Relaxed surfaces of HfF4 (C2/c)

Miller indices refer to the conventional cell with roughly a = 11.7 Å, b = 9.9 Å, c = 7.6 Å, beta = 126.2°. A slab's termination, or an adsorbate's site, needn't be the most stable one. Unless it was free, the lattice is the bulk crystal's, which may come from another functional.

A (110) slab with NH3 added as an adsorbate (96 F, 3 H, 24 Hf and 1 N atoms), relaxed in r2SCAN with the first 91 atoms held:
124
Lattice="8.0525 0 0 -0.0141 13.089 0 0 0 28.7396" pbc="T T F"
F 1.561 4.005 5.445
F 5.556 10.596 5.488
F 6.556 7.515 6.297
F 1.76 8.241 6.376
F 1.78 0.402 6.483
F 5.829 1.675 6.489
Hf 1.294 4.188 7.284
F 5.226 5.503 7.256
Hf 5.22 10.737 7.319
F 3.727 12.145 7.34
F 7.793 5.409 7.426
F 2.378 5.908 7.402
F 3.563 9.604 7.516
F 6.445 12.411 7.459
F 7.839 2.845 7.55
F 2.448 2.564 7.767
F 6.272 9.239 8.024
Hf 6.305 6.868 8.057
Hf 2.333 7.901 8.134
Hf 2.493 0.479 8.234
Hf 6.538 1.31 8.198
F 4.327 7.495 8.458
F 0.329 7.575 8.479
F 0.424 0.703 8.582
F 4.454 1.07 8.568
F 2.066 11.887 9.334
F 1.484 4.395 9.368
F 5.296 11.206 9.373
F 6.212 2.789 9.575
F 6.16 5.279 9.559
F 2.043 9.379 9.562
F 2.322 6.725 9.875
F 6.423 0.244 9.983
F 2.386 1.347 10.148
F 6.347 7.74 10.149
F 7.853 11.389 10.691
F 3.835 4.884 10.781
Hf 5.796 4.101 11.197
F 7.843 4.289 11.207
Hf 1.793 5.242 11.231
Hf 1.727 10.672 11.178
F 3.729 10.916 11.168
F 4.397 2.534 11.349
Hf 5.826 11.802 11.262
F 0.353 6.69 11.382
F 0.376 9.077 11.422
F 4.416 0.169 11.456
F 6.025 9.789 11.538
F 2.039 3.246 11.696
F 1.952 12.643 11.76
F 6.042 6.008 11.946
Hf 6.869 7.918 12.115
Hf 2.883 1.396 12.19
F 6.614 2.501 12.435
F 2.809 6.685 12.415
F 2.615 9.17 12.437
F 6.92 -0.001 12.505
F 0.882 10.948 13.043
F 4.871 4.291 13.053
F 5.032 7.971 13.073
F 1.054 1.372 13.167
F 1.215 5.052 13.187
F 5.189 11.484 13.197
F 7.219 9.344 13.735
F 3.471 0.173 13.802
F 3.277 2.658 13.824
F 7.524 6.842 13.805
Hf 3.203 7.946 14.049
Hf 7.269 1.424 14.124
F 0.044 3.335 14.294
F 4.047 6.097 14.543
F 4.12 9.789 14.48
F 0.047 12.643 14.702
F 5.71 0.265 14.818
F 1.669 9.173 14.783
F 5.733 2.653 14.858
F 1.689 6.809 14.891
Hf 4.293 4.1 15.008
F 6.295 5.054 15.032
Hf 0.29 5.241 15.043
Hf 0.245 10.629 14.978
F 2.342 11.516 15.071
Hf 4.345 11.76 15.061
F 2.25 4.459 15.459
F 6.271 11.042 15.548
F 7.792 1.603 16.09
F 3.7 7.996 16.092
F 7.715 9.099 16.257
F 3.764 2.617 16.365
F 7.927 6.554 16.665
F 4.029 13.053 16.677
F 8.04 4.06 16.68
F 4.561 4.933 16.891
F 3.991 10.571 16.89
F 0.748 11.232 16.874
F 5.755 1.68 17.748
F 1.622 8.307 17.676
F 5.664 8.771 17.71
F 1.737 1.91 17.842
Hf 7.57 8.019 18.029
Hf 3.585 8.892 17.995
Hf 3.739 1.425 18.099
F 7.851 0.119 18.236
Hf 7.762 2.486 18.169
F 3.67 6.845 18.401
F 6.226 6.538 18.549
F 6.274 3.918 18.622
F 2.466 12.837 18.683
F 7.709 9.988 18.835
F 3.768 3.343 18.89
F 2.351 10.325 18.9
Hf 0.829 11.696 18.921
F 0.764 3.885 19.042
Hf 4.714 5.176 19.031
F 0.278 7.538 19.704
F 4.323 0.995 19.843
H 1.968 4.901 19.849
F 4.209 8.902 19.793
F 7.525 1.864 19.943
N 2.802 5.282 20.312
H 2.574 6.222 20.624
F 5.424 5.323 20.775
F 0.526 11.857 20.763
H 2.935 4.724 21.151

A (110) slab with NH3 added as an adsorbate (96 F, 3 H, 24 Hf and 1 N atoms), relaxed in r2SCAN with the first 91 atoms held:
124
Lattice="8.0525 0 0 -0.0141 13.089 0 0 0 28.7396" pbc="T T F"
F 1.561 4.005 5.445
F 5.556 10.596 5.488
F 6.556 7.515 6.297
F 1.76 8.241 6.376
F 1.78 0.402 6.483
F 5.829 1.675 6.489
Hf 1.294 4.188 7.284
F 5.226 5.503 7.256
Hf 5.22 10.737 7.319
F 3.727 12.145 7.34
F 7.793 5.409 7.426
F 2.378 5.908 7.402
F 3.563 9.604 7.516
F 6.445 12.411 7.459
F 7.839 2.845 7.55
F 2.448 2.564 7.767
F 6.272 9.239 8.024
Hf 6.305 6.868 8.057
Hf 2.333 7.901 8.134
Hf 2.493 0.479 8.234
Hf 6.538 1.31 8.198
F 4.327 7.495 8.458
F 0.329 7.575 8.479
F 0.424 0.703 8.582
F 4.454 1.07 8.568
F 2.066 11.887 9.334
F 1.484 4.395 9.368
F 5.296 11.206 9.373
F 6.212 2.789 9.575
F 6.16 5.279 9.559
F 2.043 9.379 9.562
F 2.322 6.725 9.875
F 6.423 0.244 9.983
F 2.386 1.347 10.148
F 6.347 7.74 10.149
F 7.853 11.389 10.691
F 3.835 4.884 10.781
Hf 5.796 4.101 11.197
F 7.843 4.289 11.207
Hf 1.793 5.242 11.231
Hf 1.727 10.672 11.178
F 3.729 10.916 11.168
F 4.397 2.534 11.349
Hf 5.826 11.802 11.262
F 0.353 6.69 11.382
F 0.376 9.077 11.422
F 4.416 0.169 11.456
F 6.025 9.789 11.538
F 2.039 3.246 11.696
F 1.952 12.643 11.76
F 6.042 6.008 11.946
Hf 6.869 7.918 12.115
Hf 2.883 1.396 12.19
F 6.614 2.501 12.435
F 2.809 6.685 12.415
F 2.615 9.17 12.437
F 6.92 -0.001 12.505
F 0.882 10.948 13.043
F 4.871 4.291 13.053
F 5.032 7.971 13.073
F 1.054 1.372 13.167
F 1.215 5.052 13.187
F 5.189 11.484 13.197
F 7.219 9.344 13.735
F 3.471 0.173 13.802
F 3.277 2.658 13.824
F 7.524 6.842 13.805
Hf 3.203 7.946 14.049
Hf 7.269 1.424 14.124
F 0.044 3.335 14.294
F 4.047 6.097 14.543
F 4.12 9.789 14.48
F 0.047 12.643 14.702
F 5.71 0.265 14.818
F 1.669 9.173 14.783
F 5.733 2.653 14.858
F 1.689 6.809 14.891
Hf 4.293 4.1 15.008
F 6.295 5.054 15.032
Hf 0.29 5.241 15.043
Hf 0.245 10.629 14.978
F 2.342 11.516 15.071
Hf 4.345 11.76 15.061
F 2.25 4.459 15.459
F 6.271 11.042 15.548
F 7.792 1.603 16.09
F 3.7 7.996 16.092
F 7.715 9.099 16.257
F 3.764 2.617 16.365
F 7.927 6.554 16.665
F 4.029 13.053 16.677
F 0.033 4.091 16.778
F 4.605 4.971 16.866
F 4.072 10.572 16.852
F 0.613 11.31 16.873
F 1.679 8.36 17.576
F 5.76 1.958 17.732
F 1.677 2.321 17.788
F 5.71 8.735 17.788
Hf 7.684 2.498 18.043
Hf 3.595 8.977 18.007
Hf 7.685 8.014 18.066
Hf 3.605 1.401 18.169
F 2.201 12.966 18.338
F 3.618 6.813 18.451
F 7.915 0.561 18.552
F 6.458 4.131 18.729
F 2.349 10.465 18.739
F 6.243 6.638 18.82
F 3.868 3.441 18.871
Hf 4.795 5.253 18.927
F 6.724 11.558 18.88
Hf 0.574 11.697 18.927
F 0.045 9.621 19.188
F 4.718 0.436 19.364
F 0.563 6.997 19.381
F 4.118 8.929 19.822
F 0.133 2.792 19.873
N 2.678 1.63 20.298
H 1.821 2.177 20.361
H 2.471 0.71 20.679
F 0.983 12.108 20.74
F 4.486 5.268 20.782
H 3.361 2.052 20.917

A (110) slab (96 F and 24 Hf atoms), relaxed in r2SCAN with the first 91 atoms held:
120
Lattice="8.0525 0 0 -0.0141 13.089 0 0 0 28.7396" pbc="T T F"
F 1.561 4.005 5.445
F 5.556 10.596 5.488
F 6.556 7.515 6.297
F 1.76 8.241 6.376
F 1.78 0.402 6.483
F 5.829 1.675 6.489
Hf 1.294 4.188 7.284
F 5.226 5.503 7.256
Hf 5.22 10.737 7.319
F 3.727 12.145 7.34
F 7.793 5.409 7.426
F 2.378 5.908 7.402
F 3.563 9.604 7.516
F 6.445 12.411 7.459
F 7.839 2.845 7.55
F 2.448 2.564 7.767
F 6.272 9.239 8.024
Hf 6.305 6.868 8.057
Hf 2.333 7.901 8.134
Hf 2.493 0.479 8.234
Hf 6.538 1.31 8.198
F 4.327 7.495 8.458
F 0.329 7.575 8.479
F 0.424 0.703 8.582
F 4.454 1.07 8.568
F 2.066 11.887 9.334
F 1.484 4.395 9.368
F 5.296 11.206 9.373
F 6.212 2.789 9.575
F 6.16 5.279 9.559
F 2.043 9.379 9.562
F 2.322 6.725 9.875
F 6.423 0.244 9.983
F 2.386 1.347 10.148
F 6.347 7.74 10.149
F 7.853 11.389 10.691
F 3.835 4.884 10.781
Hf 5.796 4.101 11.197
F 7.843 4.289 11.207
Hf 1.793 5.242 11.231
Hf 1.727 10.672 11.178
F 3.729 10.916 11.168
F 4.397 2.534 11.349
Hf 5.826 11.802 11.262
F 0.353 6.69 11.382
F 0.376 9.077 11.422
F 4.416 0.169 11.456
F 6.025 9.789 11.538
F 2.039 3.246 11.696
F 1.952 12.643 11.76
F 6.042 6.008 11.946
Hf 6.869 7.918 12.115
Hf 2.883 1.396 12.19
F 6.614 2.501 12.435
F 2.809 6.685 12.415
F 2.615 9.17 12.437
F 6.92 -0.001 12.505
F 0.882 10.948 13.043
F 4.871 4.291 13.053
F 5.032 7.971 13.073
F 1.054 1.372 13.167
F 1.215 5.052 13.187
F 5.189 11.484 13.197
F 7.219 9.344 13.735
F 3.471 0.173 13.802
F 3.277 2.658 13.824
F 7.524 6.842 13.805
Hf 3.203 7.946 14.049
Hf 7.269 1.424 14.124
F 0.044 3.335 14.294
F 4.047 6.097 14.543
F 4.12 9.789 14.48
F 0.047 12.643 14.702
F 5.71 0.265 14.818
F 1.669 9.173 14.783
F 5.733 2.653 14.858
F 1.689 6.809 14.891
Hf 4.293 4.1 15.008
F 6.295 5.054 15.032
Hf 0.29 5.241 15.043
Hf 0.245 10.629 14.978
F 2.342 11.516 15.071
Hf 4.345 11.76 15.061
F 2.25 4.459 15.459
F 6.271 11.042 15.548
F 7.792 1.603 16.09
F 3.7 7.996 16.092
F 7.715 9.099 16.257
F 3.764 2.617 16.365
F 7.927 6.554 16.665
F 4.029 13.053 16.677
F 7.983 4.063 16.681
F 4.598 4.95 16.871
F 4.005 10.544 16.906
F 0.774 11.228 16.868
F 1.633 8.275 17.669
F 5.663 8.64 17.655
F 1.761 1.845 17.784
F 5.758 1.765 17.76
Hf 7.603 8.032 18.042
Hf 3.596 8.864 18.007
Hf 3.755 1.442 18.107
F 7.874 0.108 18.222
Hf 7.833 2.473 18.183
F 3.638 6.78 18.475
F 6.299 6.501 18.691
F 2.513 12.823 18.724
F 3.71 3.435 18.837
F 6.346 3.938 18.801
F 7.681 10.019 18.783
F 2.347 10.284 18.904
Hf 0.856 11.693 18.923
F 0.862 3.836 18.985
Hf 4.793 5.156 18.957
F 0.264 7.663 19.748
F 4.312 8.942 19.756
F 4.326 1.103 19.866
F 7.566 1.836 19.944
F 4.53 5.335 20.796
F 0.516 11.838 20.753
